Relaxed structures: W(110) on Ti-ended Ti2SC(0001) (211 MAX structure)

The metal film is strained to fit the substrate, and the learned potential PET-MAD placed it. DFT then relaxed the substrate's upper half and the film's two nearest planes, with the rest of the film rigid.

The substrate's slab alone (10 C, 10 S and 20 Ti atoms), relaxed in r2SCAN+rVV10:
40
Lattice="-4.7932 2.7673 0 -1.5977 -8.302 0 0 0 29.5862" pbc="T T F"
S -4.793 -4.612 5.5
S -1.598 -4.612 5.5
S -3.196 -1.845 5.5
S -4.793 0.923 5.5
S -1.598 0.923 5.5
Ti -1.599 -6.457 7.004
Ti -3.196 -3.69 7.004
Ti -4.794 -0.922 7.004
Ti -1.599 -0.922 7.004
Ti -3.196 1.845 7.004
C -3.196 -5.534 8.258
C -4.793 -2.767 8.258
C -1.598 -2.767 8.258
C -3.196 0 8.258
C 0 0 8.258
Ti -4.793 -4.612 9.351
Ti -1.598 -4.612 9.351
Ti -3.195 -1.845 9.351
Ti -4.793 0.923 9.351
Ti -1.598 0.922 9.351
S -1.598 -6.457 11.041
S -3.195 -3.69 11.041
S -4.793 -0.922 11.041
S -1.598 -0.922 11.041
S -3.195 1.845 11.041
Ti -4.793 -4.612 12.718
Ti -1.598 -4.612 12.718
Ti -3.195 -1.845 12.718
Ti -4.793 0.922 12.718
Ti -1.598 0.922 12.718
C -3.195 -5.535 13.901
C -4.793 -2.768 13.901
C -1.598 -2.768 13.901
C -3.195 0 13.901
C 0 0 13.901
Ti -1.598 -6.457 14.904
Ti -3.196 -3.69 14.904
Ti -4.794 -0.923 14.904
Ti -1.598 -0.923 14.904
Ti -3.196 1.845 14.904

The strained film alone (24 W atoms), relaxed in r2SCAN+rVV10:
24
Lattice="-4.7932 2.7673 0 -1.5977 -8.302 0 0 0 29.5862" pbc="T T F"
W -3.143 -6.453 17.297
W -5.54 -5.069 17.297
W -2.61 -3.685 17.297
W -5.007 -2.302 17.297
W -2.078 -0.918 17.297
W -4.474 0.466 17.297
W -1.677 -5.761 19.41
W -4.073 -4.377 19.41
W -1.144 -2.994 19.41
W -3.541 -1.61 19.41
W -0.612 -0.226 19.41
W -3.008 1.157 19.41
W -3.141 -6.453 21.625
W -5.538 -5.069 21.625
W -2.609 -3.686 21.625
W -5.005 -2.302 21.625
W -2.076 -0.918 21.625
W -4.473 0.465 21.625
W -1.677 -5.761 23.86
W -4.073 -4.377 23.86
W -1.144 -2.994 23.86
W -3.541 -1.61 23.86
W -0.612 -0.227 23.86
W -3.008 1.157 23.86
